Relaxed structures: Fd-3m PrMg2(111) on Fm-3m Co2FeAl(111)

3 cells of PrMg2(111) on 7 of Co2FeAl(111), with [11-2] along [2-31]; the film is strained by −0.8% and −0.8% in the plane and +0.7% along its normal. The learned potential PET-MAD placed the film on the substrate, for up to three pairs of terminations. DFT then relaxed up to 6 Å on each side of the interface, with the rest of the substrate held and the rest of the film rigid, and the same atoms of each slab alone.

The interface (28 Al, 56 Co, 28 Fe, 36 Mg and 18 Pr atoms), relaxed in r2SCAN+rVV10:
166
Lattice="-1.9953 10.3681 0 -7.9814 -6.9121 0 0 0 40.32" pbc="T T F"
Al -7.981 -2.304 6.785
Al -3.991 -2.304 6.785
Al -5.986 1.152 6.785
Al -1.995 1.152 6.785
Al -7.981 4.608 6.785
Al -3.991 4.608 6.785
Al -1.995 8.064 6.785
Co -7.981 -4.608 7.6
Co -5.986 -1.152 7.6
Co -1.995 -1.152 7.6
Co -7.981 2.304 7.6
Co -3.991 2.304 7.6
Co -5.986 5.76 7.6
Co -1.995 5.76 7.6
Fe -5.986 -3.456 8.415
Fe -7.981 0 8.415
Fe -3.991 0 8.415
Fe 0 0 8.415
Fe -5.986 3.456 8.415
Fe -1.995 3.456 8.415
Fe -3.991 6.912 8.415
Co -7.981 -2.304 9.229
Co -3.991 -2.304 9.229
Co -5.986 1.152 9.229
Co -1.995 1.152 9.229
Co -7.981 4.608 9.229
Co -3.991 4.608 9.229
Co -1.995 8.064 9.229
Al -7.981 -4.608 10.044
Al -5.986 -1.152 10.044
Al -1.995 -1.152 10.044
Al -7.981 2.304 10.044
Al -3.991 2.304 10.044
Al -5.986 5.76 10.044
Al -1.995 5.76 10.044
Co -5.986 -3.456 10.858
Co -7.981 0 10.858
Co -3.991 0 10.858
Co 0 0 10.858
Co -5.986 3.456 10.858
Co -1.995 3.456 10.858
Co -3.991 6.912 10.858
Fe -7.981 -2.304 11.673
Fe -3.991 -2.304 11.673
Fe -5.986 1.152 11.673
Fe -1.995 1.152 11.673
Fe -7.981 4.608 11.673
Fe -3.991 4.608 11.673
Fe -1.995 8.064 11.673
Co -7.981 -4.608 12.487
Co -5.986 -1.152 12.487
Co -1.995 -1.152 12.487
Co -7.981 2.304 12.487
Co -3.991 2.304 12.487
Co -5.986 5.76 12.487
Co -1.995 5.76 12.487
Al -5.986 -3.456 13.302
Al -7.981 0 13.302
Al -3.991 0 13.302
Al 0 0 13.302
Al -5.986 3.456 13.302
Al -1.995 3.456 13.302
Al -3.991 6.912 13.302
Co -7.984 -2.303 14.101
Co -3.99 -2.309 14.101
Co -1.998 1.15 14.13
Co -5.983 1.154 14.104
Co -7.982 4.611 14.131
Co -3.99 4.607 14.146
Co -1.991 8.062 14.132
Fe -7.992 -4.608 14.938
Fe -5.985 -1.153 14.928
Fe -1.991 -1.163 14.939
Fe -7.973 2.311 14.939
Fe -3.989 2.308 14.949
Fe -5.98 5.755 14.947
Fe -2 5.757 14.948
Co -5.995 -3.461 15.744
Co -7.976 0.008 15.746
Co -3.983 -0.01 15.744
Co -1.995 10.367 15.707
Co -2.01 3.446 15.77
Co -5.983 3.473 15.77
Co -3.974 6.9 15.771
Al -7.991 -2.301 16.47
Al -3.99 -2.317 16.47
Al -5.972 1.152 16.478
Al -2.013 1.139 16.574
Al -7.979 4.626 16.572
Al -3.987 4.606 16.616
Al -1.975 8.053 16.573
Co -8.024 -4.592 17.436
Co -1.99 -1.2 17.434
Co -7.944 2.333 17.434
Co -5.987 -1.158 17.454
Co -3.986 2.287 17.455
Co -6 5.766 17.461
Co -1.978 5.771 17.46
Fe -1.994 10.368 18.025
Fe -6.07 -3.491 18.193
Fe -3.926 -0.059 18.205
Fe -7.961 0.095 18.201
Fe -5.982 3.461 18.235
Fe -2.003 3.454 18.239
Fe -3.983 6.904 18.236
Co -4.14 -2.353 18.785
Co -7.937 -2.152 18.785
Co -5.874 1.057 18.795
Co -1.799 0.986 19.031
Co -8.219 4.52 19.03
Co -1.958 8.317 19.033
Co -3.99 4.605 19.081
Mg -8.13 -4.086 20.273
Mg -2.377 -1.538 20.273
Mg -7.467 2.173 20.278
Pr -3.906 2.004 20.486
Pr -6.283 5.838 20.482
Pr -1.777 5.98 20.477
Pr -5.982 -1.152 20.694
Pr -0.013 0.002 21.556
Pr -3.986 4.599 22.25
Mg -6.914 -3.978 23.296
Mg -3.081 -0.538 23.307
Mg -7.978 1.065 23.298
Mg -7.035 3.974 23.443
Mg -3.026 7.548 23.446
Mg -1.932 2.296 23.46
Mg -3.982 -3.383 23.643
Mg -8.932 -1.776 23.643
Mg -5.058 1.71 23.643
Pr -0.011 -0.009 25.323
Pr -5.996 -1.149 25.381
Pr -4.005 4.617 25.522
Mg -3.325 1.151 26.007
Mg -7.316 5.759 26.007
Mg -1.33 6.911 26.007
Pr -8.644 -3.459 26.624
Pr -6.649 2.301 26.624
Pr -4.654 8.062 26.624
Mg -5.653 -2.881 28.535
Mg -7.649 -0.578 28.529
Mg -4.65 -0.005 28.531
Mg -1.663 0.574 28.529
Mg -3.658 2.879 28.535
Mg -8.64 4.603 28.531
Mg -5.654 5.182 28.529
Mg -2.654 5.755 28.531
Mg -1.662 8.639 28.535
Pr -2.665 -2.304 30.49
Pr -6.656 2.304 30.49
Pr -0.67 3.456 30.49
Mg -5.989 -1.158 31.037
Mg -3.994 4.602 31.037
Mg -1.999 10.362 31.037
Pr -3.333 1.143 31.683
Pr -7.324 5.751 31.683
Pr -1.338 6.903 31.683
Mg -7.316 -2.308 33.521
Mg -4.338 -1.733 33.522
Mg -6.325 0.559 33.518
Mg -0.339 1.711 33.518
Mg -8.329 2.875 33.522
Mg -5.32 3.452 33.521
Mg -2.343 4.027 33.522
Mg -4.33 6.319 33.518
Mg -3.325 9.212 33.521

The strained slab of Fd-3m PrMg2(111) alone (36 Mg and 18 Pr atoms), relaxed in r2SCAN+rVV10:
54
Lattice="-1.9953 10.3681 0 -7.9814 -6.9121 0 0 0 26.88" pbc="T T F"
Pr -5.328 -4.6 6.943
Pr -3.334 1.162 6.942
Pr -1.339 6.921 6.942
Mg -8.627 -3.457 7.285
Mg -6.633 2.303 7.285
Mg -4.637 8.064 7.285
Pr -5.98 -1.149 8.064
Pr -9.97 3.459 8.065
Pr -3.985 4.611 8.066
Mg -6.981 -4.027 9.891
Mg -3.994 -3.448 9.888
Mg -2.997 -0.57 9.888
Mg -7.985 1.16 9.888
Mg -4.986 1.733 9.891
Mg -1.998 2.313 9.888
Mg -6.988 4.038 9.889
Mg -1.001 5.19 9.888
Mg -2.991 7.493 9.891
Pr -6.008 -1.139 11.82
Pr -0.022 0.012 11.82
Pr -4.012 4.621 11.819
Mg -9.299 0.001 12.429
Mg -3.312 1.153 12.429
Mg -7.303 5.761 12.429
Pr -8.632 -3.457 13.046
Pr -6.636 2.303 13.046
Pr -4.641 8.063 13.046
Mg -5.641 -2.879 14.957
Mg -7.637 -0.576 14.951
Mg -4.637 -0.003 14.953
Mg -1.651 0.576 14.951
Mg -9.631 1.729 14.957
Mg -3.645 2.881 14.957
Mg -8.628 4.605 14.953
Mg -5.641 5.184 14.951
Mg -2.642 5.757 14.953
Pr -8.639 -3.455 16.913
Pr -6.643 2.305 16.913
Pr -4.648 8.066 16.913
Mg -5.977 -1.156 17.46
Mg -9.968 3.452 17.46
Mg -3.982 4.604 17.46
Pr -9.307 -0.007 18.105
Pr -3.321 1.145 18.105
Pr -7.311 5.753 18.105
Mg -8.308 -5.2 19.94
Mg -7.303 -2.306 19.943
Mg -4.326 -1.731 19.944
Mg -6.313 0.561 19.94
Mg -8.316 2.877 19.944
Mg -5.308 3.454 19.943
Mg -2.33 4.029 19.944
Mg -4.318 6.321 19.94
Mg -3.313 9.214 19.943

The interface (28 Al, 56 Co, 28 Fe, 36 Mg and 18 Pr atoms), relaxed in r2SCAN+rVV10:
166
Lattice="-1.9953 10.3681 0 -7.9814 -6.9121 0 0 0 40.32" pbc="T T F"
Al -7.981 -2.304 6.711
Al -3.991 -2.304 6.711
Al -5.986 1.152 6.711
Al -1.995 1.152 6.711
Al -7.981 4.608 6.711
Al -3.991 4.608 6.711
Al -1.995 8.064 6.711
Co -7.981 -4.608 7.526
Co -5.986 -1.152 7.526
Co -1.995 -1.152 7.526
Co -7.981 2.304 7.526
Co -3.991 2.304 7.526
Co -5.986 5.76 7.526
Co -1.995 5.76 7.526
Fe -5.986 -3.456 8.341
Fe -7.981 0 8.341
Fe -3.991 0 8.341
Fe 0 0 8.341
Fe -5.986 3.456 8.341
Fe -1.995 3.456 8.341
Fe -3.991 6.912 8.341
Co -7.981 -2.304 9.155
Co -3.991 -2.304 9.155
Co -5.986 1.152 9.155
Co -1.995 1.152 9.155
Co -7.981 4.608 9.155
Co -3.991 4.608 9.155
Co -1.995 8.064 9.155
Al -7.981 -4.608 9.97
Al -5.986 -1.152 9.97
Al -1.995 -1.152 9.97
Al -7.981 2.304 9.97
Al -3.991 2.304 9.97
Al -5.986 5.76 9.97
Al -1.995 5.76 9.97
Co -5.986 -3.456 10.784
Co -7.981 0 10.784
Co -3.991 0 10.784
Co 0 0 10.784
Co -5.986 3.456 10.784
Co -1.995 3.456 10.784
Co -3.991 6.912 10.784
Fe -7.981 -2.304 11.599
Fe -3.991 -2.304 11.599
Fe -5.986 1.152 11.599
Fe -1.995 1.152 11.599
Fe -7.981 4.608 11.599
Fe -3.991 4.608 11.599
Fe -1.995 8.064 11.599
Co -7.981 -4.608 12.414
Co -5.986 -1.152 12.414
Co -1.995 -1.152 12.414
Co -7.981 2.304 12.414
Co -3.991 2.304 12.414
Co -5.986 5.76 12.414
Co -1.995 5.76 12.414
Al -5.986 -3.456 13.228
Al -7.981 0 13.228
Al -3.991 0 13.228
Al 0 0 13.228
Al -5.986 3.456 13.228
Al -1.995 3.456 13.228
Al -3.991 6.912 13.228
Co -7.981 -2.303 14.038
Co -7.982 4.606 14.05
Co -1.996 8.064 14.038
Co -3.99 -2.303 14.054
Co -5.985 1.152 14.058
Co -1.998 1.152 14.06
Co -3.99 4.607 14.059
Fe -7.981 -4.611 14.861
Fe -5.985 -1.154 14.858
Fe -1.994 -1.151 14.869
Fe -7.976 2.305 14.871
Fe -3.991 2.308 14.869
Fe -5.989 5.758 14.859
Fe -1.998 5.756 14.865
Co -5.985 -3.455 15.672
Co -7.97 -0.001 15.67
Co -3.991 0.003 15.656
Co 0.001 0.001 15.686
Co -5.98 3.451 15.685
Co -2.002 3.451 15.68
Co -3.999 6.91 15.676
Al -7.981 -2.309 16.433
Al -1.99 8.062 16.422
Al -3.991 -2.304 16.483
Al -1.989 1.149 16.504
Al -5.986 1.153 16.497
Al -7.984 4.604 16.48
Al -3.986 4.611 16.508
Co -7.977 -4.61 17.325
Co -6.005 5.764 17.311
Co -6.008 -1.168 17.401
Co -1.981 -1.161 17.398
Co -7.974 2.302 17.389
Co -3.981 2.319 17.422
Co -1.994 5.766 17.378
Fe -3.978 0.052 17.999
Fe -6.003 -3.461 18.133
Fe -7.982 0.018 18.098
Fe -5.979 3.444 18.091
Fe -1.992 3.43 18.094
Fe -9.959 3.452 18.126
Fe -4.014 6.893 18.089
Co -2.017 8.034 18.74
Co -8.031 -2.251 18.787
Co -4.151 -2.042 18.89
Co -5.947 1.019 18.923
Co -7.924 4.559 18.906
Co -1.976 1.009 18.96
Co -3.958 4.602 18.959
Mg -7.942 -4.505 19.909
Mg -5.91 6.053 19.859
Mg -8.221 2.095 20.212
Mg -1.907 5.924 20.204
Mg -3.908 8.576 20.298
Mg -3.873 0.417 20.716
Mg -5.482 3.02 20.701
Mg -2.608 3.069 20.745
Pr -6.353 -1.639 20.831
Mg -7.776 4.896 21.463
Pr -0.751 0.51 22.451
Pr -4.354 5.452 22.636
Mg -3.342 -1.661 23.024
Mg -1.082 4.114 23.018
Mg -7.185 2.81 23.206
Pr -1.776 7.538 23.624
Pr -3.933 1.828 23.824
Pr -5.912 -3.911 24.14
Mg -7.874 -1.647 25.647
Mg -1.888 -0.495 25.647
Mg -6.879 1.24 25.645
Mg -0.893 2.392 25.645
Mg -5.879 4.113 25.647
Mg -4.883 7 25.645
Mg -4.885 -1.065 25.651
Mg -8.876 3.543 25.651
Mg -2.89 4.695 25.651
Pr -5.88 -3.945 27.552
Pr -3.884 1.815 27.552
Pr -1.889 7.575 27.552
Mg -6.548 -0.489 28.173
Mg -0.562 0.663 28.173
Mg -4.552 5.271 28.173
Pr -3.221 -1.643 28.791
Pr -7.211 2.965 28.791
Pr -1.225 4.117 28.791
Mg -7.206 -5.102 30.707
Mg -6.211 -2.218 30.704
Mg -8.205 0.087 30.712
Mg -5.211 0.658 30.707
Mg -2.219 1.238 30.712
Mg -4.216 3.542 30.704
Mg -6.21 5.847 30.712
Mg -3.216 6.418 30.707
Mg -2.22 9.302 30.704
Pr -3.218 -1.645 32.58
Pr -7.209 2.963 32.58
Pr -1.223 4.115 32.58
Mg -5.875 -3.944 33.338
Mg -3.88 1.817 33.338
Mg -1.884 7.577 33.338
Pr -6.535 -0.487 33.671
Pr -0.549 0.665 33.671
Pr -4.54 5.273 33.671

The strained slab of Fd-3m PrMg2(111) alone (36 Mg and 18 Pr atoms), relaxed in r2SCAN+rVV10:
54
Lattice="-1.9953 10.3681 0 -7.9814 -6.9121 0 0 0 26.88" pbc="T T F"
Mg -7.533 -3.374 6.912
Mg -4.514 -2.792 6.921
Mg -3.525 0.063 6.923
Mg -8.504 1.816 6.921
Mg -5.538 2.386 6.913
Mg -2.518 2.968 6.921
Mg -7.516 4.67 6.923
Mg -1.53 5.822 6.922
Mg -3.542 8.147 6.912
Pr -6.509 -0.501 8.853
Pr -0.523 0.651 8.852
Pr -4.514 5.257 8.852
Mg -3.19 -1.649 9.412
Mg -7.181 2.959 9.412
Mg -1.195 4.111 9.411
Pr -5.858 -3.949 9.909
Pr -3.864 1.812 9.909
Pr -1.867 7.571 9.909
Mg -7.84 -1.651 11.924
Mg -4.851 -1.069 11.928
Mg -1.854 -0.499 11.924
Mg -6.845 1.235 11.922
Mg -0.859 2.387 11.922
Mg -8.841 3.539 11.928
Mg -5.845 4.109 11.924
Mg -2.855 4.691 11.928
Mg -4.849 6.995 11.922
Pr -5.845 -3.949 13.829
Pr -3.85 1.811 13.829
Pr -1.855 7.571 13.829
Mg -6.513 -0.493 14.45
Mg -0.527 0.659 14.45
Mg -4.518 5.267 14.45
Pr -3.186 -1.647 15.068
Pr -7.177 2.961 15.068
Pr -1.191 4.113 15.068
Mg -7.172 -5.107 16.984
Mg -6.177 -2.222 16.981
Mg -8.171 0.082 16.989
Mg -5.177 0.653 16.984
Mg -2.184 1.234 16.989
Mg -4.181 3.538 16.981
Mg -6.175 5.842 16.989
Mg -3.181 6.413 16.984
Mg -2.186 9.298 16.981
Pr -3.184 -1.649 18.858
Pr -7.175 2.959 18.858
Pr -1.189 4.111 18.858
Mg -5.841 -3.948 19.616
Mg -3.845 1.812 19.616
Mg -1.85 7.572 19.616
Pr -6.501 -0.491 19.948
Pr -0.514 0.661 19.948
Pr -4.505 5.269 19.948

The interface (28 Al, 56 Co, 28 Fe, 36 Mg and 18 Pr atoms), relaxed in r2SCAN+rVV10:
166
Lattice="-1.9953 10.3681 0 -7.9814 -6.9121 0 0 0 40.32" pbc="T T F"
Co -5.986 -3.456 6.759
Co -7.981 0 6.759
Co -3.991 0 6.759
Co 0 0 6.759
Co -5.986 3.456 6.759
Co -1.995 3.456 6.759
Co -3.991 6.912 6.759
Al -7.981 -2.304 7.573
Al -3.991 -2.304 7.573
Al -5.986 1.152 7.573
Al -1.995 1.152 7.573
Al -7.981 4.608 7.573
Al -3.991 4.608 7.573
Al -1.995 8.064 7.573
Co -7.981 -4.608 8.388
Co -5.986 -1.152 8.388
Co -1.995 -1.152 8.388
Co -7.981 2.304 8.388
Co -3.991 2.304 8.388
Co -5.986 5.76 8.388
Co -1.995 5.76 8.388
Fe -5.986 -3.456 9.203
Fe -7.981 0 9.203
Fe -3.991 0 9.203
Fe 0 0 9.203
Fe -5.986 3.456 9.203
Fe -1.995 3.456 9.203
Fe -3.991 6.912 9.203
Co -7.981 -2.304 10.017
Co -3.991 -2.304 10.017
Co -5.986 1.152 10.017
Co -1.995 1.152 10.017
Co -7.981 4.608 10.017
Co -3.991 4.608 10.017
Co -1.995 8.064 10.017
Al -7.981 -4.608 10.832
Al -5.986 -1.152 10.832
Al -1.995 -1.152 10.832
Al -7.981 2.304 10.832
Al -3.991 2.304 10.832
Al -5.986 5.76 10.832
Al -1.995 5.76 10.832
Co -5.986 -3.456 11.646
Co -7.981 0 11.646
Co -3.991 0 11.646
Co 0 0 11.646
Co -5.986 3.456 11.646
Co -1.995 3.456 11.646
Co -3.991 6.912 11.646
Fe -7.981 -2.304 12.461
Fe -3.991 -2.304 12.461
Fe -5.986 1.152 12.461
Fe -1.995 1.152 12.461
Fe -7.981 4.608 12.461
Fe -3.991 4.608 12.461
Fe -1.995 8.064 12.461
Co -7.981 -4.608 13.275
Co -5.986 -1.152 13.275
Co -1.995 -1.152 13.275
Co -7.981 2.304 13.275
Co -3.991 2.304 13.275
Co -5.986 5.76 13.275
Co -1.995 5.76 13.275
Al -7.98 -6.911 14.075
Al -5.986 -3.462 14.069
Al -7.977 -0.001 14.07
Al -3.993 -0.002 14.077
Al -5.985 3.454 14.094
Al -1.998 3.456 14.068
Al -3.987 6.908 14.076
Co -7.981 -2.307 14.918
Co -3.99 -2.317 14.924
Co -5.984 1.153 14.939
Co -2.003 1.156 14.924
Co -7.978 4.603 14.94
Co -3.992 4.605 14.939
Co -1.986 8.067 14.924
Fe -7.986 -4.614 15.704
Fe -5.979 -1.159 15.704
Fe -1.994 -1.155 15.68
Fe -7.974 2.305 15.729
Fe -3.995 2.304 15.729
Fe -5.983 5.751 15.73
Fe -1.993 5.765 15.704
Co -7.979 -6.909 16.521
Co -5.99 -3.477 16.501
Co -7.96 0 16.502
Co -3.993 -0.005 16.523
Co -2.004 3.467 16.502
Co -3.984 6.906 16.522
Co -5.984 3.453 16.582
Al -7.977 -2.309 17.377
Al -4.011 -2.33 17.405
Al -5.967 1.157 17.434
Al -2.001 1.177 17.405
Al -7.977 4.585 17.434
Al -4.003 4.612 17.433
Al -1.961 8.052 17.405
Co -1.992 -1.157 18.105
Co -7.982 -4.623 18.236
Co -5.972 -1.156 18.234
Co -1.999 5.764 18.234
Co -7.986 2.278 18.362
Co -3.964 2.304 18.36
Co -5.997 5.774 18.36
Fe -6.021 -3.415 18.791
Fe -7.997 -0.062 18.79
Fe -3.862 -0.062 18.815
Fe -0.105 -0.086 18.81
Fe -1.931 3.463 18.79
Fe -4.005 7.043 18.812
Fe -5.979 3.45 18.934
Mg -7.976 -2.308 20.463
Pr -6.678 -5.594 20.676
Mg -1.984 -1.156 20.733
Pr -5.782 0.462 20.676
Pr -3.491 5.125 20.674
Pr -4.396 -3.166 21.193
Pr -9.011 1.222 21.197
Pr -2.533 1.938 21.188
Mg -5.983 3.455 21.557
Mg -7.658 -4.005 23.524
Mg -6.665 -1.182 23.523
Mg -3.649 -0.566 23.511
Mg -0.656 -0.011 23.506
Mg -1.63 5.168 23.531
Mg -3.66 7.484 23.502
Mg -5.638 1.705 23.799
Mg -7.669 4.03 23.806
Mg -4.636 4.619 23.802
Pr -4.661 -3.44 25.433
Pr -8.639 1.111 25.441
Pr -2.622 2.306 25.444
Mg -7.325 -5.757 26.135
Mg -5.33 0.003 26.135
Mg -3.335 5.763 26.135
Pr -7.989 -2.303 26.752
Pr -2.003 -1.151 26.752
Pr -5.994 3.457 26.752
Mg -5.992 -4.611 28.659
Mg -4.996 -1.724 28.657
Mg -6.993 0.579 28.663
Mg -3.996 1.149 28.659
Mg -1.007 1.731 28.663
Mg -8.987 2.884 28.657
Mg -3.001 4.036 28.657
Mg -4.998 6.339 28.663
Mg -2.001 6.909 28.659
Pr -7.99 -2.296 30.618
Pr -2.004 -1.144 30.618
Pr -5.995 3.464 30.618
Mg -4.659 -3.45 31.166
Mg -8.65 1.158 31.166
Mg -2.664 2.31 31.166
Pr -7.316 -5.75 31.811
Pr -5.321 0.01 31.811
Pr -3.326 5.77 31.811
Mg -6.31 -2.872 33.646
Mg -3.332 -2.301 33.649
Mg -7.323 2.307 33.649
Mg -4.315 2.888 33.646
Mg -1.337 3.459 33.649
Mg -2.32 8.648 33.646
Mg -8.317 -0.558 33.65
Mg -2.331 0.594 33.65
Mg -6.322 5.202 33.65
